Relaxed point defects in HgBeSe2 (I-42d)

Each is one defect in a periodic cell, named by the atoms that it adds and removes. Nearby atoms may have rearranged, and its site needn't be the most stable one. Unless it was free, the lattice is the bulk crystal's, which may come from another functional.

Hg in place of one Se atom (Be12Hg13Se23, charge +1, atomic moments summing to 0.6 μB), relaxed in r2SCAN:
48
Lattice="2.8713 -8.614 -5.422 2.8713 8.614 -5.422 8.614 -2.8713 5.422" pbc="T T T"
Hg 5.714 0.046 -10.708
Hg 5.715 -2.854 -8.241
Be 8.809 -0.271 -7.884
Hg 5.465 3.052 -7.878
Se 4.282 -4.663 -6.792
Se 7.16 -1.115 -6.777
Se 4.292 1.026 -6.782
Be 5.949 -5.464 -5.67
Be 5.701 5.73 -5.463
Hg 8.684 -2.875 -5.373
Hg 2.909 -2.817 -5.423
Be 5.758 -0.004 -5.42
Hg 8.609 2.838 -5.376
Se 12.463 -4.367 -4.059
Se 6.838 -4.295 -4.076
Se 4.654 -1.401 -4.064
Se 10.438 -1.409 -4.068
Se 6.818 1.417 -4.068
Se 4.66 4.296 -4.093
Hg 4.795 -7.058 -3.959
Be 5.722 -2.852 -2.758
Hg 8.67 -5.76 -2.731
Be 11.45 -2.9 -2.741
Hg 2.799 -0.025 -2.665
Hg 8.626 -0.005 -2.684
Be 5.747 2.87 -2.746
Se 10.032 -9.667 -1.396
Se 4.329 -3.955 -1.363
Se 10.032 -3.943 -1.366
Se 1.409 -1.822 -1.363
Se 7.161 -1.812 -1.386
Se 4.32 1.779 -1.386
Se 10.059 1.791 -1.376
Se 7.171 3.955 -1.395
Se 7.208 -7.535 -1.339
Be 8.593 2.85 -0.054
Be 8.651 -8.626 -0.018
Be 8.588 -2.885 -0.03
Hg 5.779 -0.022 0.016
Hg 11.443 -0.015 0.044
Se 9.693 -7.132 1.29
Se 7.526 -4.309 1.327
Se 9.671 -1.459 1.339
Se 3.904 -1.412 1.308
Se 7.539 1.42 1.316
Be 8.602 -5.734 2.684
Hg 5.759 -2.858 2.701
Be 8.597 -0.027 2.677

Hg in place of one Se atom (Be12Hg13Se23, charge -1, atomic moments summing to 0.6 μB), loosely relaxed in r2SCAN:
48
Lattice="2.8713 -8.614 -5.422 2.8713 8.614 -5.422 8.614 -2.8713 5.422" pbc="T T T"
Hg 5.786 -2.839 -8.246
Hg 6.848 1.936 -7.853
Be 8.541 0.02 -7.816
Se 4.289 -4.569 -6.868
Se 4.305 1.01 -6.813
Se 7.166 -1.224 -6.648
Be 5.949 -5.513 -5.801
Hg 2.947 2.835 -5.539
Be 5.667 -0.058 -5.416
Hg 8.668 -2.98 -5.261
Hg 14.088 -2.885 -5.28
Hg 2.791 -2.988 -5.188
Hg 4.979 -7.44 -4.921
Se 6.884 1.419 -4.159
Se 4.697 4.344 -4.171
Se 6.765 -4.372 -4.07
Se 12.39 -4.424 -4.004
Se 10.435 -1.462 -4.037
Se 4.618 -1.434 -4.037
Be 5.871 2.924 -2.896
Be 5.688 -2.871 -2.711
Hg 2.777 0.037 -2.678
Hg 8.616 -0.002 -2.705
Hg 8.591 -5.772 -2.642
Be 11.428 -2.928 -2.639
Se 4.453 1.889 -1.594
Se 7.215 4.006 -1.453
Se 10.025 -9.579 -1.418
Se 4.243 -3.912 -1.412
Se 1.379 -1.807 -1.42
Se 7.152 -1.793 -1.374
Se 10.049 1.8 -1.378
Se 10.017 -4.001 -1.287
Se 7.188 -7.532 -1.212
Be 2.841 -2.816 -0.101
Be 8.561 2.849 -0.082
Hg 5.76 -5.556 -0.004
Be 8.594 -2.857 -0.006
Hg 5.676 0.008 -0.033
Be 8.681 -8.576 0.07
Se 9.678 -1.375 1.298
Se 7.46 1.448 1.28
Se 7.552 -4.248 1.392
Se 3.785 -1.278 1.363
Se 9.777 -7.36 1.537
Be 8.647 -5.812 2.629
Be 8.606 0.052 2.636
Hg 5.723 -2.719 2.691

Be in place of one Se atom (Be13Hg12Se23, charge +2), loosely relaxed in r2SCAN:
48
Lattice="2.8713 -8.614 -5.422 2.8713 8.614 -5.422 8.614 -2.8713 5.422" pbc="T T T"
Hg 5.597 -2.72 -8.408
Hg 5.471 3.003 -7.866
Be 8.761 -0.304 -7.798
Se 4.3 -4.602 -6.892
Se 7.082 -1.123 -6.779
Se 4.236 1.013 -6.794
Be 5.719 -5.609 -5.614
Hg 8.507 -2.892 -5.354
Be 5.696 -0.01 -5.426
Be 11.429 0.036 -5.409
Be 5.663 5.703 -5.418
Hg 8.53 2.836 -5.318
Hg 3.686 -7.414 -4.761
Se 12.586 -4.109 -4.278
Se 6.675 -4.395 -4.061
Se 4.615 -1.481 -4.12
Se 10.337 -1.429 -4.097
Se 6.75 1.375 -4.017
Se 4.596 4.292 -4.049
Hg 2.727 -0.106 -3.036
Be 11.432 -2.925 -2.822
Be 5.782 2.914 -2.815
Hg 8.563 -5.72 -2.729
Be 5.642 -2.906 -2.739
Hg 8.665 0.034 -2.671
Hg 8.937 5.603 -2.226
Se 10.018 -3.956 -1.398
Se 7.156 -1.858 -1.442
Se 7.12 -7.498 -1.33
Se 4.266 -3.972 -1.319
Se 10.054 1.848 -1.34
Se 7.09 3.945 -1.34
Se 10.1 -9.603 -1.222
Se 1.395 -1.623 -1.164
Se 4.112 1.54 -1.199
Be 2.774 -0.065 -0.2
Hg 11.436 -5.776 -0.082
Be 8.567 -2.906 -0.057
Hg 11.432 -0.018 0.002
Be 8.62 2.941 0.011
Hg 6.051 -0.114 0.108
Se 7.476 -4.292 1.348
Se 9.584 -1.421 1.306
Se 3.852 -1.299 1.293
Se 9.643 -7.106 1.367
Se 7.553 1.519 1.397
Be 8.566 -5.66 2.71
Be 8.553 0.019 2.727

Be in place of one Se atom (Be13Hg12Se23, charge +4), loosely relaxed in r2SCAN:
48
Lattice="2.8713 -8.614 -5.422 2.8713 8.614 -5.422 8.614 -2.8713 5.422" pbc="T T T"
Hg 5.722 -2.882 -8.124
Be 8.815 -0.292 -7.735
Hg 5.418 3.145 -7.738
Se 4.298 1.054 -6.774
Se 4.246 -4.652 -6.736
Se 7.129 -1.103 -6.744
Be 5.908 -5.412 -5.667
Be 5.75 0.025 -5.41
Be 11.431 0.055 -5.356
Hg 8.548 -2.856 -5.254
Hg 8.517 2.871 -5.293
Be 5.698 5.723 -5.283
Se 4.661 -1.448 -4.11
Se 10.403 -1.417 -4.054
Se 6.71 -4.349 -3.988
Se 12.51 -4.335 -3.984
Se 6.785 1.399 -3.998
Se 4.609 4.28 -4.013
Hg 2.857 0.121 -3.285
Be 5.79 2.893 -2.766
Be 5.641 -2.861 -2.694
Be 11.435 -2.844 -2.706
Hg 8.698 0.07 -2.701
Hg 8.562 -5.705 -2.64
Hg 8.684 5.641 -2.51
Se 7.186 -1.823 -1.461
Se 10.02 -3.92 -1.357
Se 9.997 -9.591 -1.345
Se 7.137 -7.474 -1.27
Se 4.275 -3.893 -1.251
Se 10.066 1.911 -1.338
Se 7.074 3.968 -1.302
Se 1.546 -1.559 -1.228
Se 4.163 1.594 -1.183
Be 3.145 -0.213 -0.459
Hg 11.107 5.647 -0.159
Be 8.566 -2.861 -0.063
Hg 11.451 0.044 -0.062
Hg 11.428 -5.695 -0.011
Be 8.581 2.908 0.002
Hg 6.184 -0.073 0.071
Se 7.477 -4.237 1.326
Se 3.889 -1.251 1.326
Se 9.579 -1.344 1.275
Se 9.659 -7.09 1.37
Se 7.55 1.549 1.454
Be 8.498 -5.689 2.608
Be 8.613 0.039 2.724

Be in place of one Se atom (Be13Hg12Se23, charge -2), loosely relaxed in r2SCAN:
48
Lattice="2.8713 -8.614 -5.422 2.8713 8.614 -5.422 8.614 -2.8713 5.422" pbc="T T T"
Hg 5.616 -2.731 -8.254
Be 8.53 0.023 -7.72
Se 4.312 -4.643 -6.853
Se 4.364 1.068 -6.826
Se 7.135 -1.22 -6.6
Be 5.713 -5.846 -5.574
Hg 2.963 2.865 -5.544
Be 5.654 -0.049 -5.399
Hg 3.117 -7.99 -5.307
Hg 2.804 -3.043 -5.262
Hg 8.551 -2.972 -5.062
Be 5.205 -7.634 -4.459
Se 12.511 -4.194 -4.191
Se 6.802 1.428 -4.087
Se 4.63 4.408 -4.1
Se 6.676 -4.472 -4.037
Se 4.591 -1.457 -4.036
Se 10.431 -1.416 -4.015
Be 5.744 2.928 -2.828
Hg 4.02 -6.7 -2.664
Be 5.644 -2.918 -2.7
Be 11.501 -2.908 -2.696
Hg 2.757 -0.005 -2.658
Hg 8.598 0.016 -2.688
Hg 8.574 -5.762 -2.633
Hg 8.708 5.725 -2.582
Se 9.942 -9.531 -1.485
Se 4.337 1.85 -1.497
Se 4.16 -3.916 -1.387
Se 1.269 -1.769 -1.416
Se 7.138 -1.828 -1.378
Se 10.017 1.825 -1.378
Se 7.106 4.035 -1.408
Se 10.073 -3.986 -1.32
Se 7.149 -7.482 -1.142
Be 2.706 -2.771 -0.112
Hg 5.733 0.021 -0.06
Hg 5.634 -5.56 0.038
Be 8.629 -2.865 -0.033
Be 8.579 2.951 -0.048
Be 8.649 -8.549 0.087
Se 3.529 -0.919 1.232
Se 7.576 -4.3 1.314
Se 9.678 -1.369 1.283
Se 7.488 1.508 1.286
Se 9.79 -7.36 1.536
Be 8.643 -5.818 2.614
Be 8.591 0.083 2.622

Be in place of one Se atom (Be13Hg12Se23, charge -4), relaxed in r2SCAN:
48
Lattice="2.8713 -8.614 -5.422 2.8713 8.614 -5.422 8.614 -2.8713 5.422" pbc="T T T"
Hg 6.025 0.093 -10.338
Hg 5.519 -2.777 -8.104
Se 7.208 -1.002 -6.863
Se 4.284 1.04 -6.82
Se 4.341 -4.76 -6.743
Be 5.716 -0.005 -5.508
Hg 2.957 2.826 -5.456
Be 5.835 -5.837 -5.445
Hg 8.474 -2.834 -5.418
Hg 2.873 -3.027 -5.242
Be 4.834 -7.207 -4.194
Se 12.345 -4.254 -4.167
Se 4.699 -1.446 -4.094
Se 10.41 -1.439 -4.085
Se 6.818 1.43 -4.137
Se 4.664 4.342 -4.079
Se 6.806 -4.375 -4.042
Hg 3.313 -5.916 -3.148
Be 5.763 -8.527 -2.78
Hg 8.671 0.053 -2.783
Be 5.754 2.872 -2.817
Be 5.761 -2.865 -2.704
Be 11.423 -2.897 -2.695
Hg 8.602 -5.749 -2.607
Hg 2.799 -0.04 -2.622
Se 10.033 -9.687 -1.351
Se 1.419 -1.889 -1.411
Se 7.226 -1.77 -1.389
Se 4.364 1.785 -1.449
Se 7.129 3.921 -1.41
Se 7.148 -7.573 -1.335
Se 10.066 -3.973 -1.279
Se 4.347 -3.842 -1.331
Se 10.04 1.82 -1.326
Hg 5.72 -5.691 -0.121
Be 2.86 -2.878 -0.052
Be 8.623 -8.608 -0.034
Be 8.609 -2.874 0.006
Hg 5.69 -0.04 0.023
Be 8.508 2.865 -0.03
Se 7.517 -4.276 1.341
Se 7.497 1.407 1.344
Se 9.59 -7.217 1.39
Se 3.894 -1.425 1.352
Se 9.668 -1.417 1.352
Be 8.581 -5.744 2.663
Hg 5.707 -2.802 2.734
Be 8.56 -0.023 2.731

Be in place of one Se atom (Be13Hg12Se23, charge +1, atomic moments summing to 0.6 μB), relaxed in r2SCAN:
48
Lattice="2.8713 -8.614 -5.422 2.8713 8.614 -5.422 8.614 -2.8713 5.422" pbc="T T T"
Hg 5.607 -2.716 -8.425
Hg 5.725 2.767 -8.095
Be 8.752 -0.291 -7.81
Se 4.31 -4.589 -6.888
Se 7.079 -1.123 -6.781
Se 4.197 1.007 -6.739
Be 5.758 -5.656 -5.657
Be 5.668 -0.017 -5.421
Be 11.437 0.045 -5.372
Hg 8.486 2.883 -5.359
Be 5.649 5.712 -5.44
Hg 8.517 -2.9 -5.344
Hg 3.895 -7.245 -4.801
Se 12.559 -4.113 -4.244
Se 6.676 -4.41 -4.073
Se 4.615 -1.507 -4.111
Se 10.335 -1.441 -4.069
Se 6.75 1.382 -4.035
Se 4.614 4.309 -4.04
Hg 2.717 -0.116 -3.039
Be 11.428 -2.938 -2.755
Be 5.705 2.845 -2.761
Hg 8.54 -5.713 -2.688
Be 5.631 -2.929 -2.714
Hg 8.646 0.045 -2.683
Hg 8.956 5.616 -2.192
Se 10.004 -3.984 -1.352
Se 7.158 -1.861 -1.439
Se 7.111 -7.511 -1.309
Se 4.228 -3.954 -1.328
Se 4.234 1.615 -1.32
Se 10.019 1.859 -1.319
Se 7.091 3.946 -1.349
Se 10.127 -9.603 -1.172
Se 1.361 -1.642 -1.198
Be 2.721 -0.002 -0.29
Hg 11.383 -5.852 0.014
Be 8.557 -2.899 -0.031
Hg 11.467 0.011 -0.029
Be 8.588 2.948 0.047
Hg 6.04 -0.093 0.08
Se 3.804 -1.22 1.226
Se 9.584 -1.403 1.314
Se 9.599 -7.134 1.441
Se 7.45 -4.285 1.354
Se 7.529 1.512 1.419
Be 8.543 -5.66 2.714
Be 8.552 0.016 2.748

Be in place of one Se atom (Be13Hg12Se23, charge -1, atomic moments summing to 0.5 μB), relaxed in r2SCAN:
48
Lattice="2.8713 -8.614 -5.422 2.8713 8.614 -5.422 8.614 -2.8713 5.422" pbc="T T T"
Hg 5.621 -2.737 -8.291
Be 8.563 0.018 -7.706
Se 4.281 -4.61 -6.849
Se 4.369 1.071 -6.836
Se 7.122 -1.202 -6.616
Be 5.749 -5.735 -5.617
Hg 3.228 -7.817 -5.489
Hg 2.974 2.864 -5.53
Be 5.646 -0.038 -5.389
Be 11.478 0.05 -5.317
Hg 8.558 -2.947 -5.176
Be 5.224 -7.709 -4.439
Se 12.579 -4.155 -4.224
Se 6.787 1.429 -4.071
Se 4.641 4.405 -4.09
Se 6.69 -4.412 -4.033
Se 4.576 -1.452 -4.048
Se 10.379 -1.441 -4.018
Be 5.725 2.917 -2.818
Hg 3.97 -6.741 -2.674
Be 5.618 -2.898 -2.689
Be 11.512 -2.913 -2.721
Hg 2.735 -0.05 -2.681
Hg 8.561 -5.742 -2.622
Hg 8.573 0.013 -2.65
Hg 8.899 5.551 -2.412
Se 9.887 -9.513 -1.518
Se 4.312 1.822 -1.487
Se 4.134 -3.934 -1.413
Se 1.245 -1.782 -1.398
Se 7.109 -1.821 -1.351
Se 10.022 1.804 -1.368
Se 7.12 3.998 -1.376
Se 10.065 -3.968 -1.334
Se 7.14 -7.455 -1.13
Be 2.703 -2.781 -0.118
Hg 5.584 -5.547 0.028
Be 8.618 -2.852 -0.028
Hg 5.75 0.037 -0.012
Be 8.612 2.945 -0.016
Hg 11.362 -5.879 0.172
Se 3.546 -0.936 1.247
Se 7.579 -4.346 1.306
Se 9.675 -1.37 1.288
Se 7.494 1.531 1.31
Se 9.796 -7.401 1.541
Be 8.653 -5.858 2.624
Be 8.591 0.082 2.609

Be in place of one Se atom (Be13Hg12Se23, charge -3, atomic moments summing to 0.6 μB), loosely relaxed in r2SCAN:
48
Lattice="2.8713 -8.614 -5.422 2.8713 8.614 -5.422 8.614 -2.8713 5.422" pbc="T T T"
Hg 6.174 0.013 -10.223
Hg 5.614 -2.804 -8.168
Be 8.592 -0.026 -8.171
Se 4.345 -4.685 -6.816
Se 7.169 -1.098 -6.8
Se 4.273 1.028 -6.807
Be 5.803 -5.81 -5.498
Be 5.693 -0.02 -5.481
Hg 2.934 2.814 -5.479
Hg 2.876 -2.991 -5.296
Hg 8.554 -2.848 -5.278
Be 4.86 -7.094 -4.139
Se 6.787 -4.364 -4.088
Se 12.409 -4.301 -4.126
Se 4.662 -1.434 -4.071
Se 10.436 -1.41 -4.061
Se 6.83 1.428 -4.142
Se 4.649 4.337 -4.102
Hg 3.198 -5.894 -3.197
Be 5.769 2.883 -2.813
Hg 8.584 -5.754 -2.663
Be 5.741 -2.864 -2.714
Be 11.438 -2.922 -2.682
Hg 8.639 0.043 -2.744
Hg 2.778 -0.015 -2.61
Se 4.36 1.803 -1.464
Se 7.143 -7.583 -1.368
Se 4.327 -3.866 -1.358
Se 1.412 -1.874 -1.418
Se 7.2 -1.77 -1.391
Se 7.141 3.965 -1.4
Se 10.109 -9.694 -1.285
Se 10.024 -3.988 -1.309
Se 10.032 1.811 -1.338
Hg 5.71 -5.697 -0.149
Be 2.869 -2.871 -0.071
Be 8.635 -8.596 -0.047
Be 8.59 -2.878 -0.002
Hg 5.664 -0.028 -0.006
Be 8.527 2.864 -0.025
Se 7.471 -4.271 1.336
Se 9.661 -1.417 1.337
Se 7.474 1.407 1.331
Se 9.581 -7.171 1.356
Se 3.918 -1.459 1.358
Be 8.564 -5.724 2.654
Be 8.563 -0.011 2.719
Hg 5.779 -2.778 2.815

Se in place of one Be atom (Be23Hg24Se49, charge +2), relaxed in r2SCAN:
96
Lattice="-8.614 -8.614 -5.422 8.614 -8.614 -5.422 5.7427 -5.7427 10.844" pbc="T T T"
Hg 0.119 -14.204 -8.33
Se 1.582 -18.513 -6.972
Se -4.333 -12.543 -6.804
Se 1.446 -12.535 -6.762
Hg 3.003 -14.275 -5.538
Be -5.75 -11.471 -5.439
Be -0.017 -11.484 -5.41
Be 5.748 -11.484 -5.424
Hg 2.857 -8.649 -5.426
Hg -2.962 -14.237 -5.308
Se 1.053 -10.054 -4.062
Se -4.654 -10.046 -4.089
Se 6.813 -10.027 -4.093
Se -6.805 -7.186 -4.103
Se -1.067 -7.186 -4.065
Se 4.647 -7.183 -4.079
Se -1.084 -12.908 -4.042
Se 4.69 -12.892 -4.037
Se 1.291 -15.645 -3.865
Hg 8.511 -11.621 -2.896
Be 5.677 -8.651 -2.765
Be -5.677 -8.572 -2.774
Be 5.743 -14.364 -2.71
Hg 2.842 -11.494 -2.721
Hg -2.882 -11.447 -2.672
Be -0.005 -8.615 -2.706
Hg -2.845 -5.721 -2.743
Hg 2.853 -5.749 -2.71
Be -0.04 -14.291 -2.645
Hg 3.013 -17.35 -2.522
Se 7.043 -7.318 -1.555
Se 4.313 -21.156 -1.356
Se 4.3 -9.69 -1.363
Se 1.438 -7.559 -1.36
Se -4.289 -7.539 -1.375
Se -1.413 -15.431 -1.312
Se 4.319 -15.403 -1.323
Se 1.421 -13.262 -1.317
Se 7.178 -13.297 -1.344
Se -1.431 -9.675 -1.339
Se -1.434 -3.939 -1.348
Hg 5.627 -11.571 -0.097
Hg 5.785 -17.211 -0.004
Be -2.866 -14.354 0.011
Be 2.85 -14.359 0.02
Be 8.626 -14.363 0.009
Be -2.862 -8.599 -0.003
Be 2.864 -8.622 -0.006
Se 8.609 -8.613 0.001
Hg -0.02 -5.776 -0.037
Hg -0.016 -11.455 0.063
Se 3.926 -18.636 1.327
Se -3.923 -10.057 1.346
Se 1.81 -4.33 1.314
Se 1.797 -15.791 1.368
Se 7.554 -15.78 1.367
Se -1.801 -12.929 1.372
Se 3.919 -12.943 1.389
Se 9.687 -12.936 1.381
Se 1.81 -10.036 1.363
Se -1.805 -7.18 1.366
Se 3.928 -7.175 1.353
Se 7.314 -10.189 1.568
Be 2.873 -17.217 2.719
Be 8.628 -17.208 2.719
Hg 0.006 -14.353 2.725
Hg 5.741 -14.367 2.714
Hg 11.514 -14.366 2.742
Be -2.851 -11.488 2.717
Be 2.855 -11.481 2.715
Hg 0.009 -8.602 2.717
Be 2.854 -5.739 2.713
Be 8.647 -11.547 2.772
Hg 5.58 -8.503 2.938
Se 4.329 -4.691 4.045
Se 4.309 -16.167 4.072
Se 10.064 -16.153 4.071
Se 1.437 -12.558 4.069
Se 7.172 -12.573 4.086
Se -1.425 -10.408 4.065
Se 4.262 -10.433 4.119
Se 10.035 -10.427 4.104
Se 1.435 -6.804 4.071
Hg -2.87 -14.348 5.371
Hg 2.894 -14.343 5.399
Be 0.014 -11.476 5.409
Be 5.741 -11.488 5.437
Be 11.489 -11.505 5.427
Hg 2.834 -8.589 5.482
Hg 8.615 -8.63 5.497
Hg 2.95 -3 5.545
Se 1.056 -10.051 6.795
Se 6.799 -10.056 6.789
Se 4.674 -7.175 6.78
Be 5.737 -8.612 8.137
Se 7.175 -7.539 9.482

Se in place of one Hg atom (Be24Hg23Se49, charge +2), relaxed in r2SCAN:
96
Lattice="-8.614 -8.614 -5.422 8.614 -8.614 -5.422 5.7427 -5.7427 10.844" pbc="T T T"
Se 1.727 -15.785 -9.501
Hg -0.119 -14.264 -7.98
Se 1.455 -12.562 -6.755
Se -4.336 -12.516 -6.768
Se 1.453 -18.299 -6.749
Be 5.756 -11.503 -5.509
Be 0.012 -17.221 -5.405
Hg 2.911 -14.342 -5.385
Be -0.004 -11.476 -5.421
Se -8.579 -8.617 -5.419
Hg -2.846 -8.628 -5.396
Hg 2.86 -8.605 -5.414
Be -5.709 -11.483 -5.34
Se 1.09 -15.779 -4.061
Se -1.069 -12.915 -4.07
Se 4.726 -12.862 -4.065
Se 6.891 -10.073 -4.07
Se 1.069 -10.048 -4.069
Se -1.047 -7.177 -4.07
Se 4.667 -18.665 -4.04
Se -4.645 -10.055 -4.028
Se 4.664 -7.175 -4.05
Hg 2.877 -17.195 -2.694
Be 0.008 -14.351 -2.711
Be 5.767 -14.336 -2.724
Hg -2.841 -11.498 -2.665
Hg 2.861 -11.479 -2.713
Be -5.735 -8.665 -2.693
Be 0.008 -8.613 -2.709
Be 5.755 -8.567 -2.709
Hg -2.857 -5.758 -2.745
Hg 2.877 -5.753 -2.665
Hg 8.732 -11.571 -2.584
Se 4.286 -21.197 -1.35
Se -1.419 -15.431 -1.354
Se 4.323 -15.397 -1.364
Se 1.441 -13.272 -1.359
Se 4.347 -9.699 -1.382
Se -4.323 -7.528 -1.366
Se -1.422 -3.964 -1.378
Se 7.178 -13.279 -1.332
Se -1.432 -9.671 -1.346
Se 1.447 -7.559 -1.347
Se 7.16 -7.535 -1.321
Hg 0.017 -17.243 -0.013
Hg 5.756 -17.198 -0.012
Be 8.618 -14.367 0.009
Be 2.887 -14.332 -0.011
Hg -5.701 -11.499 0.014
Hg 0.022 -11.457 -0.019
Hg 5.751 -11.462 0.044
Be -2.879 -8.62 -0.002
Be 2.901 -8.626 -0.017
Hg 0 -5.772 0
Hg 5.706 -5.716 0.07
Se 1.808 -15.787 1.337
Se -1.803 -12.905 1.333
Se 1.825 -10.051 1.348
Se -1.809 -7.175 1.346
Se 1.813 -4.337 1.348
Se 3.938 -18.624 1.36
Se 7.544 -15.791 1.363
Se 3.956 -12.913 1.361
Se 9.697 -12.915 1.353
Se 7.572 -10.043 1.374
Se 3.946 -7.201 1.366
Hg 11.428 -14.444 2.619
Hg 0.092 -14.232 2.576
Be 2.862 -17.196 2.733
Be 8.601 -17.245 2.694
Hg 5.757 -14.34 2.72
Be -2.826 -11.471 2.705
Be 2.893 -11.476 2.712
Be 8.633 -11.489 2.729
Hg 0.024 -8.591 2.661
Hg 5.763 -8.616 2.721
Be 2.882 -5.764 2.721
Se -1.428 -10.382 4.039
Se 10.03 -16.169 4.063
Se 4.316 -16.145 4.068
Se 1.468 -12.553 4.084
Se 7.193 -12.543 4.081
Se 4.331 -10.418 4.072
Se 10.103 -10.437 4.068
Se 1.436 -6.822 4.08
Se 4.316 -4.686 4.064
Be -0.001 -11.458 5.333
Be 5.764 -11.469 5.439
Hg 2.852 -8.65 5.382
Be 5.749 -5.754 5.416
Be 11.47 -11.474 5.499
Se 1.033 -10.099 6.776
Se 6.845 -10.026 6.812
Se 4.665 -7.196 6.76
Be 5.708 -8.609 8.128
Se 7.221 -7.474 9.503
